Relaxed point defects in In2Si2O7 (C2/m)

Each is one defect in a periodic cell, named by the atoms that it adds and removes. Nearby atoms may have rearranged, and its site needn't be the most stable one. Unless it was free, the lattice is the bulk crystal's, which may come from another functional.

One interstitial Mn atom (In16MnO56Si16, charge +3, atomic moments summing to 3.8 μB), loosely relaxed in r2SCAN:
89
Lattice="4.5471 0 9.1926 6.6506 8.6335 0.0089 -6.6506 8.6335 -0.0089" pbc="T T T"
In -0.062 5.969 0.033
In -3.293 10.288 0.027
In 3.34 10.278 0.023
In 0.003 14.553 0.038
In 0.022 2.679 0.052
In 3.194 6.933 0.283
O 1.357 1.337 0.989
O 4.674 5.638 1.043
O -2.029 5.676 1.03
O 1.445 9.999 1.012
O -1.943 11.566 1.028
O 1.228 7.301 1.093
O 4.574 11.619 1.07
O 1.328 15.877 1.074
O 0.409 4.314 1.347
O -2.9 8.591 1.316
O 0.485 12.882 1.267
O 3.783 8.616 1.365
Si -2.305 4.337 1.92
Si -5.623 8.648 1.872
Si 1.054 8.702 1.919
Si -2.272 12.898 1.9
O -0.498 8.977 2.227
O 2.81 4.263 2.272
O 6.142 8.721 2.339
O 2.778 13.221 2.461
Si 1.269 4.264 2.732
Si -2.009 8.731 2.658
Si 1.156 12.878 2.724
Si 4.594 8.65 2.773
O -1.511 4.335 3.336
O -4.795 8.538 3.285
O 1.827 8.594 3.334
O -1.458 12.902 3.307
O -2.108 7.296 3.476
O 0.94 2.912 3.598
O 1.016 5.603 3.635
O 4.318 7.296 3.647
O -2.441 9.951 3.643
O 0.94 11.537 3.575
O 0.83 14.242 3.603
In 2.621 15.233 3.569
O 4.258 9.984 3.653
In 2.25 1.568 4.618
In 5.573 5.937 4.637
In -0.887 5.954 4.608
In 2.33 6.946 4.633
In 2.256 10.253 4.613
In -1.082 11.256 4.641
In 5.612 11.273 4.604
O 3.562 14.391 5.544
O 3.629 5.591 5.613
O 0.34 7.277 5.641
O 6.944 9.928 5.637
O 0.291 9.983 5.614
O 3.476 11.658 5.591
O 3.574 2.879 5.671
O 6.934 7.231 5.794
O 6.068 4.297 5.931
O 2.704 8.618 5.916
O 5.939 12.927 5.939
O 9.333 8.453 6.01
Si 3.283 4.261 6.505
Si 0.024 8.637 6.485
Si 3.338 12.991 6.453
Mn 2.006 15.389 6.455
Si 6.59 8.656 6.587
O 1.713 4.327 6.87
O -1.554 8.642 6.86
O 1.74 13.459 6.858
O 5.051 8.663 6.963
Si 3.483 8.627 7.332
Si 6.818 12.922 7.324
Si 6.813 4.397 7.359
Si 10.249 8.658 7.386
O 4.102 4.276 7.919
O 0.778 8.645 7.917
O 4.037 12.941 7.897
O 7.461 8.555 7.961
O 3.208 15.848 8.105
O -0.147 5.631 8.198
O 6.481 5.726 8.248
O 3.191 7.268 8.186
O 3.194 9.975 8.198
O 6.53 11.558 8.165
O 0.036 11.678 8.21
O 3.256 1.315 8.274
In 1.219 6.957 9.118
In 4.564 11.225 9.185

One interstitial Mn atom (In16MnO56Si16, charge +1, atomic moments summing to 3.9 μB), loosely relaxed in r2SCAN:
89
Lattice="4.5471 0 9.1926 6.6506 8.6335 0.0089 -6.6506 8.6335 -0.0089" pbc="T T T"
In -0.018 2.674 0.023
In -3.352 10.284 0.032
In 3.25 6.936 0.229
O 1.309 1.345 0.979
O 4.7 5.643 1.019
O -1.999 5.655 0.985
O 1.382 9.959 0.988
O -1.998 11.575 1.03
O 4.606 11.613 1.038
O 1.326 15.918 0.986
O 1.29 7.267 1.052
O 0.418 4.323 1.305
O -2.901 8.609 1.294
O 3.762 8.639 1.326
O 0.456 12.88 1.253
Si -5.636 8.635 1.845
Si -2.312 4.334 1.899
Si 1.041 8.651 1.896
Si -2.291 12.923 1.883
O 2.787 4.372 2.233
O -0.518 8.767 2.245
O 6.121 8.631 2.307
O 2.791 13.089 2.385
Si 1.248 4.309 2.706
Si 4.573 8.629 2.735
Si -2.056 8.655 2.673
Si 1.201 12.932 2.684
O -4.804 8.645 3.241
O -1.478 4.317 3.294
O 1.834 8.615 3.304
O -1.522 12.9 3.305
O -2.261 7.252 3.497
O 0.786 14.304 3.472
O 0.972 2.951 3.572
O 0.96 5.643 3.606
O 4.241 7.271 3.574
O -2.396 9.939 3.616
O 4.273 9.969 3.609
O 0.949 11.592 3.571
In 2.426 15.479 4.197
In 2.269 1.617 4.625
In -0.98 5.944 4.627
In 5.557 5.946 4.578
In 2.285 6.96 4.617
In 2.279 10.282 4.58
In -1.048 11.256 4.594
In 5.621 11.281 4.575
O 3.616 2.933 5.62
O 3.604 5.629 5.602
O 0.299 7.297 5.606
O 0.332 9.99 5.594
O 6.931 9.989 5.625
O 3.596 11.574 5.6
O 6.658 7.323 5.729
O 3.752 14.282 5.683
O 6.071 4.293 5.891
O 2.736 8.624 5.891
O 9.356 8.589 5.937
O 6.065 12.895 5.907
Si 3.315 4.285 6.484
Si 0.016 8.651 6.473
Si 3.387 12.905 6.484
Si 6.518 8.718 6.554
Mn 1.753 15.274 6.641
O 1.77 4.286 6.928
O -1.546 8.734 6.861
O 1.781 13.112 6.867
O 5.024 8.909 7.073
Si 6.839 4.289 7.313
Si 3.452 8.686 7.341
Si 10.22 8.683 7.314
Si 6.859 12.906 7.323
O 4.15 4.305 7.883
O 0.798 8.618 7.889
O 7.437 8.559 7.903
O 4.11 12.882 7.922
O 3.259 15.923 8.141
O 3.218 1.353 8.214
O -0.108 5.626 8.178
O 6.567 5.66 8.182
O 3.225 7.311 8.192
O 3.092 10.022 8.203
O -0.071 11.596 8.178
O 6.545 11.563 8.188
In 4.517 5.969 9.182
In 1.216 6.956 9.162
In 7.883 10.281 9.182
In 4.539 11.218 9.19
In 4.569 14.567 9.185

One interstitial Mn atom (In16MnO56Si16, charge +5, atomic moments summing to 3.8 μB), relaxed in r2SCAN:
89
Lattice="4.5471 0 9.1926 6.6506 8.6335 0.0089 -6.6506 8.6335 -0.0089" pbc="T T T"
In -0.14 5.966 0.039
In -3.29 10.286 0.009
In 3.357 10.257 0.029
In 0.032 14.539 0.043
In 0.023 2.674 0.082
In 3.072 6.8 0.454
O 1.429 9.916 0.916
O 1.381 1.345 0.99
O 4.701 5.629 1.028
O -2.055 5.671 1.029
O -1.929 11.551 0.994
O 4.565 11.611 1.09
O 1.326 15.891 1.056
O 1.148 7.261 1.166
O 0.497 12.841 1.223
O -2.863 8.595 1.316
O 3.767 8.578 1.346
O 0.363 4.315 1.392
Si -2.324 4.339 1.925
Si -5.627 8.657 1.861
Si 1.032 8.701 1.931
Si -2.268 12.875 1.865
O 2.787 4.303 2.157
O 6.128 8.758 2.285
O -0.49 8.978 2.343
O 2.777 13.208 2.488
Si 1.281 4.27 2.744
Si -2.024 8.711 2.695
Si 1.162 12.854 2.683
Si 4.597 8.66 2.764
O -1.509 4.359 3.342
O -4.813 8.549 3.282
O 1.886 8.62 3.306
O -1.532 12.855 3.308
O -2.158 7.272 3.512
O 0.914 11.509 3.52
O 0.77 14.22 3.513
O 0.96 2.932 3.623
O 1.073 5.615 3.642
O 4.35 7.299 3.641
O -2.455 9.942 3.664
O 4.273 10.001 3.655
In 2.537 15.245 3.667
In 2.25 1.579 4.607
In 5.588 5.892 4.601
In -0.825 5.991 4.559
In 2.373 6.965 4.64
In 2.28 10.293 4.597
In 5.615 11.299 4.616
In -1.063 11.229 4.65
O 3.66 5.578 5.61
O 0.366 7.32 5.619
O 6.928 9.883 5.641
O 0.38 10.032 5.618
O 3.382 11.794 5.561
O 3.279 14.521 5.646
O 3.589 2.863 5.68
O 7.078 7.177 5.681
O 6.107 4.293 5.931
O 2.774 8.636 5.885
O 5.941 12.97 5.915
O 9.384 8.49 6.02
Si 3.289 4.247 6.501
Si 6.598 8.557 6.505
Si 0.088 8.682 6.472
Si 3.197 13.057 6.513
Mn 2.009 15.555 6.695
O 1.716 4.333 6.831
O -1.492 8.8 6.818
O 5.108 8.513 7.018
O 1.686 13.564 7.098
Si 3.509 8.598 7.321
Si 6.828 12.919 7.303
Si 3.686 0.102 7.355
Si 6.742 4.419 7.412
O 7.591 8.236 7.816
O 4.086 4.252 7.925
O 0.814 8.65 7.911
O 4.052 12.962 7.868
O 3.332 15.874 8.024
O 6.564 11.518 8.113
O -0.137 5.611 8.199
O 3.146 7.25 8.161
O 3.236 9.961 8.161
O -0.006 11.685 8.244
O 3.237 1.319 8.296
O 6.35 5.735 8.299
In 1.193 6.96 9.133
In 4.586 11.22 9.123

One interstitial Mn atom (In16MnO56Si16, charge +2, atomic moments summing to 4.8 μB), loosely relaxed in r2SCAN:
89
Lattice="4.5471 0 9.1926 6.6506 8.6335 0.0089 -6.6506 8.6335 -0.0089" pbc="T T T"
In -0.027 2.656 0.02
In -0.053 5.97 0.023
In -3.326 10.274 0.015
In 0.004 11.255 0.004
In 0.044 14.579 0.027
In 3.203 6.929 0.412
O 1.31 1.337 0.971
O -2 5.649 1.003
O 4.711 5.643 1.033
O 1.388 9.964 0.971
O -1.987 11.576 1.026
O 4.627 11.597 1.027
O 1.348 15.901 1.037
O 1.248 7.274 1.09
O 0.441 4.312 1.303
O -2.907 8.625 1.315
O 0.461 12.909 1.3
O 3.77 8.672 1.352
Si -2.293 4.315 1.9
Si -5.626 8.642 1.852
Si 1.027 8.685 1.911
Si -2.27 12.917 1.898
O 2.809 4.393 2.251
O 6.131 8.62 2.308
O -0.523 8.837 2.268
O 2.814 13.048 2.388
Si 1.26 4.31 2.711
Si -2.055 8.684 2.688
Si 1.238 12.922 2.72
Si 4.592 8.645 2.759
O -1.465 4.312 3.302
O 1.84 8.629 3.307
O -4.817 8.663 3.268
O -1.48 12.909 3.311
O -2.261 7.275 3.513
O 0.984 2.958 3.591
O 0.968 5.645 3.607
O 4.264 7.27 3.58
O -2.412 9.956 3.64
O 0.957 11.578 3.59
O 0.909 14.28 3.6
O 4.305 9.97 3.651
In 2.44 15.553 4.189
In 2.282 1.634 4.64
In 5.57 5.947 4.591
In -0.974 5.964 4.592
In 2.284 6.964 4.615
In 2.287 10.273 4.602
In -1.04 11.258 4.61
In 5.643 11.289 4.6
O 3.621 2.934 5.644
O 3.614 5.637 5.604
O 0.301 7.291 5.604
O 6.88 7.288 5.646
O 0.322 9.995 5.624
O 3.605 11.592 5.596
O 3.549 14.323 5.618
O 6.975 9.986 5.663
O 6.057 4.308 5.911
O 9.361 8.465 5.907
O 2.719 8.618 5.902
O 6.005 12.949 5.924
Si 3.316 4.298 6.491
Si 0.02 8.639 6.481
Si 6.583 8.663 6.524
Si 3.354 12.913 6.472
O 1.758 4.294 6.904
Mn 8.387 6.58 6.895
O -1.55 8.672 6.863
O 1.755 13.068 6.887
O 5.056 8.724 6.961
Si 6.813 4.275 7.336
Si 10.218 8.644 7.304
Si 3.484 8.652 7.329
Si 6.85 12.932 7.321
O 4.158 4.32 7.891
O 7.451 8.477 7.912
O 0.798 8.618 7.901
O 4.095 12.942 7.905
O 3.192 1.343 8.152
O -0.104 5.64 8.195
O 6.63 5.688 8.187
O 3.219 7.299 8.202
O 3.172 10.005 8.186
O -0.088 11.592 8.208
O 6.54 11.571 8.17
O 3.243 15.906 8.174
In 1.227 6.962 9.184
In 7.88 10.273 9.169

One interstitial Mn atom (In16MnO56Si16, charge +4, atomic moments summing to 2.9 μB), loosely relaxed in r2SCAN:
89
Lattice="4.5471 0 9.1926 6.6506 8.6335 0.0089 -6.6506 8.6335 -0.0089" pbc="T T T"
In -0.139 5.956 0.041
In -3.286 10.283 0.013
In 3.354 10.257 0.038
In 0.034 14.533 0.042
In 0.024 2.688 0.083
In 3.072 6.794 0.468
O 1.431 9.915 0.928
O 1.378 1.347 0.987
O 4.708 5.627 1.03
O -2.056 5.674 1.04
O -1.93 11.548 0.995
O 1.316 15.897 1.049
O 4.554 11.615 1.1
O 1.149 7.263 1.168
O 0.501 12.839 1.225
O -2.874 8.587 1.316
O 3.782 8.575 1.334
O 0.358 4.318 1.378
Si -2.324 4.343 1.938
Si -5.628 8.661 1.861
Si 1.033 8.698 1.945
Si -2.263 12.868 1.87
O 2.795 4.312 2.156
O 6.131 8.773 2.293
O -0.493 8.981 2.338
O 2.77 13.224 2.486
Si 1.281 4.274 2.717
Si -2.025 8.71 2.685
Si 1.157 12.857 2.69
Si 4.597 8.663 2.759
O -4.816 8.546 3.284
O 1.888 8.611 3.314
O -1.506 12.852 3.3
O -1.529 4.361 3.361
O -2.155 7.275 3.513
O 0.928 11.513 3.526
O 0.768 14.231 3.512
O 0.96 2.936 3.608
O 1.071 5.613 3.631
O 4.354 7.301 3.635
O -2.457 9.941 3.656
O 4.273 10.001 3.654
In 2.543 15.244 3.655
In 2.255 1.587 4.597
In 5.576 5.883 4.596
In -0.82 5.98 4.555
In 2.372 6.963 4.64
In 2.279 10.283 4.596
In -1.061 11.231 4.64
In 5.615 11.307 4.61
O 3.656 5.577 5.602
O 0.359 7.312 5.622
O 6.927 9.883 5.634
O 0.373 10.024 5.611
O 3.369 11.791 5.567
O 3.275 14.522 5.647
O 3.592 2.861 5.675
O 7.073 7.175 5.686
O 6.115 4.294 5.929
O 2.778 8.631 5.891
O 5.936 12.967 5.921
O 9.382 8.495 6.022
Si 3.29 4.249 6.494
Si 6.599 8.559 6.505
Si 0.084 8.679 6.467
Si 3.198 13.055 6.516
Mn 2.006 15.556 6.695
O 1.716 4.324 6.827
O -1.496 8.801 6.821
O 5.111 8.517 7.023
O 1.687 13.569 7.1
Si 3.509 8.592 7.329
Si 6.83 12.915 7.303
Si 3.682 0.107 7.357
Si 6.74 4.421 7.413
O 7.592 8.241 7.816
O 4.095 4.254 7.915
O 0.811 8.649 7.907
O 4.047 12.961 7.873
O 3.332 15.876 8.021
O 6.562 11.515 8.117
O -0.131 5.604 8.206
O 3.151 7.247 8.17
O 3.237 9.957 8.165
O 0.005 11.687 8.243
O 3.237 1.322 8.303
O 6.356 5.74 8.298
In 1.199 6.961 9.131
In 4.58 11.215 9.134
